Relaxed structures: amorphous Ge29Sn12Si9Te50

A learned potential made each cell by melting and quenching, and DFT then relaxed it at 0 K.

A cell of the glass, with its volume free (29 Ge, 9 Si, 12 Sn and 50 Te atoms), relaxed in r2SCAN+rVV10:
100
Lattice="14.6912 0 0 0 14.6912 0 0 0 14.6912" pbc="T T T"
Te 0.146 3.662 0.014
Te 6.319 8.761 0.001
Te 11.479 10.779 0.1
Ge 9.829 7.346 0.186
Ge 4.834 2.436 0.498
Te 4.056 5.33 0.654
Te 14.673 7.845 0.666
Ge 0.894 13.698 0.902
Te 3.507 14.561 0.853
Te 7.429 1.635 1.298
Ge 11.707 13.607 1.334
Te 8.321 5.632 1.462
Si 10.889 8.888 1.688
Te 4.045 10.844 1.915
Ge 3.238 8.094 2.222
Te 11.998 1.626 2.333
Sn 6.421 13.754 2.319
Si 12.869 7.881 2.407
Ge 1.8 12.075 2.72
Te 9.44 13.037 2.818
Sn 14.405 3.979 2.877
Te 12.02 5.632 3.103
Sn 7.117 9.98 3.321
Ge 1.585 9.656 3.542
Te 1.16 1.514 3.684
Te 5.584 7.465 3.747
Te 9.765 8.932 3.923
Sn 9.307 1.185 4.013
Te 1.697 5.927 3.952
Si 13.496 0.571 4.054
Te 13.444 12.743 4.089
Te 4.714 3.549 4.489
Te 13.737 9.087 4.5
Te 2.698 13.836 4.559
Sn 10.803 12.055 5.328
Te 6.765 14.664 5.342
Sn 4.583 11.715 5.404
Te 9.33 3.98 5.615
Ge 13.876 6.527 5.638
Te 2.654 9.484 6.004
Ge 3.163 5.094 6.102
Ge 4.486 7.401 6.124
Si 5.862 2.163 6.236
Te 7.155 10.624 6.223
Si 12.941 1.087 6.257
Te 10.62 0.145 6.636
Te 13.25 3.564 6.571
Sn 1.046 12.383 6.617
Te 11.34 7.123 6.89
Sn 1.67 2.622 7.008
Si 7.554 3.411 7.297
Ge 10.972 4.574 7.718
Ge 5.679 8.977 7.728
Te 0.065 0.205 7.788
Te 6.717 5.711 7.888
Te 0.703 6.901 8.011
Te 3.89 12.784 8.009
Te 12.975 10.794 8.051
Te 4.275 1.644 8.157
Ge 12.996 8.143 8.878
Te 9.536 10.157 8.889
Sn 4.155 4.533 9.03
Ge 4.029 10.416 9.075
Ge 8.1 2.706 9.585
Ge 10.11 14.061 9.621
Ge 14.128 5.062 9.683
Ge 7.319 9.018 9.689
Te 7.652 0.133 9.901
Te 1.318 3.159 9.912
Te 11.761 1.551 10.03
Ge 10.313 3.766 10.352
Te 1.591 9.932 10.36
Si 12.589 11.343 10.539
Ge 6.103 3.642 10.793
Ge 10.222 11.785 10.894
Te 10.797 7.11 11.03
Te 5.92 10.889 10.979
Te 13.854 13.441 11.133
Te 4.325 6.921 11.291
Ge 8.206 7.466 11.395
Te 3.068 13.837 11.535
Si 1.263 12.162 11.629
Te 0.567 6.482 11.832
Te 13.578 9.481 11.829
Ge 6.584 5.737 12.021
Te 5.093 1.924 12.526
Sn 2.749 4.523 12.661
Sn 4.026 9.497 12.823
Sn 12.548 1.695 12.918
Ge 9.33 11.026 13.199
Ge 7.908 0.488 13.4
Te 10.255 3.544 13.353
Ge 11.263 5.964 13.392
Si 8.494 8.74 13.4
Te 10.591 14.347 13.612
Ge 3.876 12.426 13.811
Ge 13.75 5.888 13.865
Te 1.251 11.403 14.076
Te 7.254 12.524 14.073
Ge 6.367 6.088 14.48

A cell of the glass, with its volume free (29 Ge, 9 Si, 12 Sn and 50 Te atoms), relaxed in r2SCAN+rVV10:
100
Lattice="14.6215 0 0 0 14.6215 0 0 0 14.6215" pbc="T T T"
Ge 5.012 1.936 0.108
Te 14.448 5.438 0.122
Ge 7.739 4.749 0.234
Ge 14.553 10.326 0.224
Te 3.676 5.385 0.293
Sn 6.286 7.077 0.283
Te 13.058 1.148 0.417
Te 10.471 4.876 0.42
Te 7.608 12.034 0.758
Sn 4.854 10.561 0.909
Te 2.282 9.091 1.141
Si 12.641 13.372 1.258
Si 6.861 2.761 1.393
Te 12.219 8.434 1.434
Si 8.559 1.187 1.617
Te 2.881 1.422 1.551
Te 0.287 12.441 1.924
Ge 0.113 2.775 2.111
Sn 9.163 9.326 2.282
Ge 6.391 8.76 2.356
Ge 7.569 13.873 2.614
Te 10.293 2.322 2.972
Te 3.9 12.079 3.175
Te 11.443 12.534 3.436
Te 5.93 3.577 3.536
Te 9.034 6.751 3.614
Ge 5.32 14.32 3.622
Te 12.957 4.644 3.707
Ge 12.734 7.276 3.822
Ge 3.936 1.822 4.024
Te 4.908 7.536 4.105
Te 0.697 8.05 4.125
Si 8.969 12.873 4.237
Te 14.524 1.043 4.262
Ge 8.02 10.605 4.525
Te 2.183 4.418 4.95
Ge 11.459 0.619 5.074
Ge 5.476 11.156 5.181
Ge 14.243 10.328 5.419
Ge 7.023 6.512 5.493
Si 0.325 2.889 5.94
Sn 10.971 7.091 6.019
Te 8.92 14.599 6.079
Te 5.099 13.577 6.183
Te 9.002 4.229 6.381
Ge 13.243 4.626 6.477
Ge 0.648 6.733 6.49
Ge 3.814 9.833 6.539
Te 9.65 9.908 6.586
Te 1.773 11.54 6.674
Te 11.378 2.654 7.143
Te 12.811 13.185 7.063
Te 5.377 2.429 7.15
Ge 3.529 4.205 7.178
Ge 7.565 8.393 7.287
Si 2.699 7.831 7.423
Te 13.422 8.625 7.447
Te 1.385 1.348 7.735
Te 4.75 6.355 7.874
Sn 10.26 12.558 8.387
Te 5.788 10.043 8.482
Sn 6.937 13.157 8.627
Sn 13.104 0.754 8.931
Ge 8.282 4.648 8.884
Ge 2.14 3.483 9.095
Sn 0.148 10.611 9.232
Ge 6.038 3.522 9.472
Ge 11.06 6.675 9.611
Te 8.311 7.26 9.617
Te 3.917 13.583 9.605
Te 14.615 4.89 9.677
Te 2.158 8.491 9.742
Te 7.263 1.237 10.201
Te 11.584 10.525 10.283
Te 10.353 4.209 10.468
Te 10.671 0.015 10.588
Te 14.598 13.638 10.92
Si 4.915 0.737 11.064
Ge 3.663 2.86 11.059
Sn 13.515 2.727 11.28
Sn 4.581 11.204 11.371
Te 7.597 11.884 11.543
Ge 12.189 12.725 11.504
Te 12.304 7.413 12.115
Te 7.11 4.474 12.333
Te 1.193 10.669 12.376
Sn 1.788 5.762 12.593
Te 5.071 8.434 12.619
Te 1.514 2.384 12.722
Ge 12.56 4.826 13.021
Ge 4.741 3.781 13.134
Ge 2.422 8.41 13.192
Ge 5.389 0.001 13.319
Si 7.537 13.596 13.382
Te 8.74 8.581 13.721
Te 3.679 12.733 13.767
Sn 0.827 14.287 13.752
Te 9.358 0.683 13.851
Te 11.725 11.925 13.964
Si 10.795 7.305 14.224

A cell of the glass, with its volume free (29 Ge, 9 Si, 12 Sn and 50 Te atoms), relaxed in r2SCAN+rVV10:
100
Lattice="14.6575 0 0 0 14.6575 0 0 0 14.6575" pbc="T T T"
Te 1.163 1.266 0.079
Te 10.092 12.7 0.092
Te 9.37 4.631 0.481
Te 13.546 11.978 1.142
Te 1.603 9.241 1.199
Te 5.12 2.191 1.528
Te 3.579 12.972 1.485
Te 5.645 9.859 1.552
Si 3.011 0.763 1.723
Te 11.526 1.498 1.669
Si 7.515 8.071 1.684
Sn 8.452 1.518 1.819
Sn 11.7 6.769 1.751
Sn 3.936 7.404 1.76
Te 2.106 5.108 2.384
Te 7.485 13.364 2.359
Ge 14.25 7.943 2.539
Te 9.435 9.33 2.722
Te 6.579 6.138 3.031
Sn 1.063 11.649 3.113
Ge 12.066 11.814 3.4
Ge 5.195 12.986 3.628
Ge 3.942 3.688 3.793
Sn 8.653 3.958 3.846
Te 2.077 1.457 3.932
Ge 1.186 6.88 4.138
Ge 5.457 10.482 4.199
Te 13.613 9.736 4.405
Ge 7.988 10.685 4.522
Ge 9.113 12.981 4.542
Ge 3.376 8.075 4.618
Te 13.665 13.726 4.644
Te 10.5 5.969 5.038
Te 10.476 1.598 5.123
Te 13.872 3.65 5.109
Sn 4.726 0.397 5.361
Te 4.421 5.912 5.795
Ge 1.339 11.465 6.007
Si 0.46 5.645 6.066
Te 6.885 3.407 6.172
Ge 11.51 3.824 6.276
Te 7.268 13.671 6.53
Ge 8.422 1.405 6.736
Sn 8.065 6.443 6.932
Te 8.277 9.562 6.931
Te 2.762 9.31 6.974
Ge 4.759 11.271 7.099
Te 3.054 13.398 7.104
Si 13.168 13.378 7.108
Sn 11.262 9.873 7.243
Si 2.467 5.12 7.255
Te 2.631 2.608 7.398
Te 13.94 7.398 7.429
Te 10.735 12.774 7.494
Te 13.195 1.001 8.163
Te 14.426 11.439 8.178
Ge 11.222 3.561 8.814
Te 10.049 5.918 9.054
Te 9.086 1.802 9.189
Ge 2.899 6.245 9.352
Ge 0.524 6.736 9.669
Ge 11.187 14.479 9.721
Te 13.818 4.497 9.819
Ge 4.363 8.318 9.766
Ge 3.128 2.267 9.939
Te 6.714 7.268 9.872
Te 4.973 11.211 9.9
Ge 7.571 9.962 10.04
Te 5.143 0.644 10.113
Te 10.601 9.213 10.063
Te 1 0.791 10.682
Te 8.604 12.82 10.79
Ge 3.551 4.49 10.989
Te 14.551 8.704 11.204
Te 7.752 4.384 11.312
Te 12.854 12.545 11.334
Si 10.686 11.377 11.37
Sn 11.928 6.891 11.67
Te 11.346 2.126 12.251
Sn 14.299 3.042 12.281
Te 3.767 8.349 12.506
Ge 5.487 4.414 12.551
Ge 4.567 14.594 12.586
Ge 9.235 6.028 12.841
Si 2.157 14.571 12.771
Te 1.681 12.104 12.875
Te 1.992 4.809 13.016
Te 7.719 9.813 12.969
Sn 4.572 11.713 12.972
Ge 1.243 7.474 13.341
Si 10.155 10.512 13.448
Ge 7.689 13.287 13.43
Te 8.081 1.366 13.468
Ge 5.473 2.044 13.544
Sn 12.546 14.243 13.939
Ge 5.113 6.545 13.965
Ge 7.498 7.386 14.02
Te 11.847 8.786 14.097
Si 11.407 3.26 14.52
Te 13.294 4.978 14.608

A cell of the glass, with its volume free (29 Ge, 9 Si, 12 Sn and 50 Te atoms), relaxed in r2SCAN+rVV10:
100
Lattice="14.6408 0 0 0 14.6408 0 0 0 14.6408" pbc="T T T"
Te 6.215 2.069 0.165
Si 7.764 13.052 0.162
Te 6.868 8.269 0.495
Te 12.919 12.763 0.68
Si 9.296 11.406 0.834
Sn 12.797 4.073 0.912
Ge 9.903 4.771 1.03
Te 10.778 7.301 1.11
Ge 5.238 10.274 1.062
Sn 0.362 0.608 1.225
Te 1.089 4.898 1.489
Sn 13.799 9.092 1.579
Ge 3.031 9.246 1.551
Ge 7.327 0.224 1.718
Te 9.698 1.285 1.976
Si 8.209 9.756 2.057
Si 11.072 12.1 2.192
Te 3.815 13.418 2.165
Te 4.08 7.063 2.65
Te 1.251 10.755 2.711
Te 7.831 5.116 2.834
Ge 0.072 6.92 2.889
Te 4.195 2.455 3.14
Ge 2.173 0.656 3.237
Si 9.749 8.398 3.151
Te 13.832 2.341 3.294
Te 6.37 11.007 3.309
Ge 10.76 14.085 3.503
Ge 5.616 0.215 3.562
Te 11.722 10.054 3.722
Si 2.098 7.002 4.216
Te 12.737 6.054 4.307
Sn 10.075 3.727 4.441
Si 12.614 0.507 4.597
Si 8.417 7.002 4.579
Te 14.078 13.116 4.955
Ge 6.218 8.093 5.115
Te 2.028 4.755 5.333
Te 9.2 13.162 5.37
Ge 5.397 3.936 5.49
Ge 1.533 14.628 5.627
Te 7.763 2.27 5.672
Te 3.244 12.601 5.957
Te 2.57 8.686 6.065
Ge 14.453 9.067 6.162
Ge 14.053 4.689 6.292
Ge 11.877 2.028 6.376
Te 9.707 5.864 6.419
Te 7.929 9.825 6.407
Sn 5.661 14.327 6.354
Ge 9.77 0.734 6.723
Te 4.205 2.268 7.203
Te 5.604 6.312 7.209
Ge 0.772 1.591 7.652
Ge 2.856 6.435 7.71
Te 13.878 6.98 7.798
Ge 7.94 12.514 8.065
Te 14.392 10.854 8.241
Te 13.059 0.607 8.324
Sn 5.613 9.387 8.448
Ge 6.838 1.895 8.468
Sn 9.597 8.439 8.517
Sn 2.584 11.678 8.706
Te 9.106 0.239 9.199
Te 10.015 11.273 9.364
Te 2.137 14.558 9.369
Te 11.65 4.354 9.635
Te 7.513 4.285 9.651
Te 5.918 12.081 9.829
Te 3.145 8.345 10.016
Sn 0.045 8.585 10.227
Te 0.872 3.631 10.408
Sn 4.547 4.115 10.387
Te 7.343 8.294 10.631
Te 11.592 8.441 10.846
Ge 11.163 2.022 10.863
Te 5.309 1.263 11.054
Te 12.916 13.004 11.198
Ge 8.048 10.942 11.3
Ge 0.555 14.191 11.447
Ge 8.901 3.11 11.582
Ge 0.714 6.004 11.635
Ge 11.31 5.981 11.602
Ge 14.386 10.893 12.022
Ge 0.31 1.896 12.287
Sn 4.774 8.354 12.38
Si 7.337 1.542 12.578
Te 8.854 14.124 12.786
Te 1.864 12.438 12.937
Te 9.034 5.39 12.984
Te 4.759 5.446 13.164
Te 13.266 6.082 13.353
Te 10.267 10.319 13.4
Te 12.603 1.916 13.459
Ge 2.127 5.864 13.73
Te 5.748 11.911 13.689
Sn 3.983 14.594 13.942
Te 1.771 8.529 14.011
Ge 12.842 10.504 14.025
Te 2.09 2.35 14.143

A cell of the glass, with its volume free (29 Ge, 9 Si, 12 Sn and 50 Te atoms), relaxed in r2SCAN+rVV10:
100
Lattice="14.7072 0 0 0 14.7072 0 0 0 14.7072" pbc="T T T"
Te 1.393 5.18 0.074
Ge 3.961 5.58 0.364
Te 9.067 12.286 0.582
Sn 6.11 9.777 0.695
Te 14.169 10.894 0.719
Sn 8.534 1.393 0.789
Te 7.638 4.263 0.788
Si 12.045 9.471 0.847
Ge 10.346 4.555 1.035
Ge 1.229 8.953 1.139
Te 3.263 10.35 2.23
Ge 0.3 6.893 2.331
Sn 1.453 2.233 2.362
Ge 5.759 12.818 2.361
Te 7.381 8.138 2.746
Te 14.6 14.448 2.698
Te 13.562 3.659 2.825
Te 4.124 5.004 2.941
Ge 12.225 1.208 2.993
Ge 5.597 1.586 3.115
Ge 11.063 9.25 3.113
Te 10.362 6.185 3.305
Te 3.666 14.315 3.328
Te 7.714 14.459 3.329
Te 11.181 12.064 3.387
Sn 7.467 5.029 3.664
Si 2.394 6.783 3.721
Te 9.417 2.647 4.227
Si 3.633 8.754 4.182
Te 13.426 8.426 4.289
Sn 13.939 11.382 4.383
Si 5.945 8.992 4.581
Te 6.259 11.479 4.916
Ge 0.158 0.241 5.319
Ge 10.925 4.527 5.327
Te 1.883 2.167 5.59
Ge 13.384 3.702 5.611
Te 5.624 2.47 5.718
Te 12.436 1.069 5.905
Te 1.75 5.796 5.939
Sn 9.694 12.012 5.929
Ge 3.714 0.18 6.054
Te 9.591 8.968 6.116
Sn 8.112 1.04 6.291
Te 2.599 9.752 6.25
Te 1.308 13.053 6.604
Ge 7.017 8.395 6.677
Te 12.486 11.979 7.065
Si 9.481 5.192 7.243
Te 6.987 5.795 7.167
Ge 14.499 8.1 7.235
Ge 4.528 11.591 7.175
Sn 3.529 7.265 7.773
Te 13.005 5.893 8.078
Te 9.478 2.916 8.383
Ge 12.836 9.732 8.365
Ge 10.494 8.99 8.623
Te 5.943 9.736 8.603
Ge 10.585 6.535 8.947
Te 2.165 0.743 9.333
Te 3.629 4.418 9.398
Te 5.984 1.172 9.516
Te 7.768 13.634 9.51
Te 1.392 8.078 9.558
Sn 0.219 13.11 9.588
Te 9 10.579 10.076
Te 2.715 11.498 10.079
Te 12.133 0.292 10.277
Sn 7.469 3.751 10.386
Ge 1.992 2.863 10.925
Te 13.362 10.224 10.933
Sn 13.816 6.61 10.989
Ge 4.074 0.501 11.247
Te 14.189 3.623 11.193
Te 10.342 5.389 11.395
Si 3.766 5.646 11.591
Ge 11.015 11.127 11.667
Ge 11.56 2.451 11.834
Te 5.607 7.36 11.772
Si 3.773 12.867 11.843
Si 8.736 14.171 11.783
Ge 11.032 13.514 12.11
Te 8.771 1.931 12.345
Ge 1.539 6.448 12.406
Te 5.731 11.374 12.41
Te 0.046 14.044 12.731
Ge 3.072 1.937 13.082
Te 4.9 3.89 13.143
Te 2.44 8.827 13.426
Ge 7.347 13.158 13.472
Te 8.539 8.503 13.713
Ge 10.227 6.421 13.959
Ge 10.385 10.366 13.985
Te 2.365 12.972 13.966
Sn 0.298 2.068 14.074
Si 4.707 7.787 14.141
Te 12.67 7.396 14.227
Ge 12.321 13.589 14.285
Te 12.027 1.553 14.457
Te 5.89 0.284 14.628

A cell of the glass, with its volume free (29 Ge, 9 Si, 12 Sn and 50 Te atoms), relaxed in r2SCAN+rVV10:
100
Lattice="14.6507 0 0 0 14.6507 0 0 0 14.6507" pbc="T T T"
Si 8.357 0.193 0.389
Ge 0.146 2.627 0.591
Te 5.511 12.176 0.832
Sn 8.646 4.311 0.903
Te 12.248 5.308 1.207
Te 9.929 13.055 1.202
Te 12.58 1.408 1.339
Te 1.334 6.635 1.319
Sn 7.919 10.823 1.464
Te 3.871 3.094 1.68
Sn 4.467 6.449 1.855
Te 0.574 10.388 1.872
Ge 12.57 8.861 2.118
Te 7.768 1.647 2.376
Te 9.916 7.564 2.37
Ge 1.506 2.512 2.675
Si 14.148 5.687 2.819
Te 5.11 9.137 2.81
Sn 5.176 0.252 2.989
Sn 14.024 12.745 3.232
Te 6.989 5.235 3.397
Te 1.861 0.051 3.52
Ge 1.489 8.416 3.521
Te 11.434 10.986 3.593
Si 12.746 2.36 3.702
Ge 8.962 9.649 3.725
Si 4.865 3.942 3.894
Si 14.611 3.737 4.055
Sn 9.517 14.092 4.21
Te 10.87 3.833 4.533
Te 13.675 7.493 4.498
Te 6.811 12.748 4.551
Te 3.365 5.814 4.682
Sn 3.673 11.345 4.774
Ge 5.539 7.668 5.15
Te 12.623 0.427 5.329
Te 0.601 10.991 5.415
Te 5.121 1.993 5.483
Ge 2.389 1.228 6.014
Ge 10.228 1.635 6.027
Te 10.377 8.385 6.362
Sn 7.53 9.35 6.403
Ge 11.854 10.666 6.375
Te 0.226 3.896 6.512
Te 4.288 9.443 6.842
Te 8.238 4.635 6.968
Ge 7.652 12.047 6.991
Te 10.156 12.835 6.97
Te 3.3 13.476 7.126
Sn 12.291 5.009 7.554
Ge 6.088 6.119 7.72
Ge 1.051 12.192 7.674
Te 11.139 2.336 8.546
Te 13.66 13.496 8.659
Ge 9.86 6.95 8.806
Te 5.311 0.93 8.946
Te 2.274 6.521 8.982
Te 13.326 8.555 8.984
Ge 6.841 13.462 8.966
Si 8.974 3.59 9.132
Te 7.418 8.16 9.102
Te 1.787 2.214 9.527
Te 2.093 10.629 9.523
Te 5.351 4.617 9.922
Ge 7.041 2.517 10.05
Si 1.213 4.538 10.241
Ge 13.509 5.145 10.323
Te 10.58 10.974 10.316
Ge 11.106 8.406 10.462
Te 5.597 11.693 10.53
Te 8.764 14.392 10.485
Ge 13.027 11.963 10.727
Ge 14.556 9.964 10.795
Sn 3.094 13.244 10.828
Te 9.511 5.005 11.137
Ge 14.592 1 11.209
Si 2.396 7.209 11.437
Sn 6.827 6.412 11.788
Te 12.894 3.086 11.983
Ge 7.783 12.425 12.08
Te 4.367 8.519 12.211
Ge 13.559 6.635 12.394
Ge 7.003 2.394 12.521
Te 2.319 4.864 12.542
Ge 0.637 8.402 12.549
Te 12.407 13.687 12.58
Ge 11.454 7.804 12.918
Ge 10.141 11.511 13.038
Te 5.02 0.745 13.12
Te 9.436 1.842 13.427
Te 2.355 12.026 13.435
Te 1.377 1.018 13.623
Te 8.173 9.417 13.595
Si 6.701 13.705 13.85
Ge 14.076 4.66 13.871
Te 6.167 4.462 13.951
Te 12.311 10.062 13.97
Ge 2.379 9.373 14.209
Ge 9.403 7.119 14.33
Sn 14.56 13.243 14.549
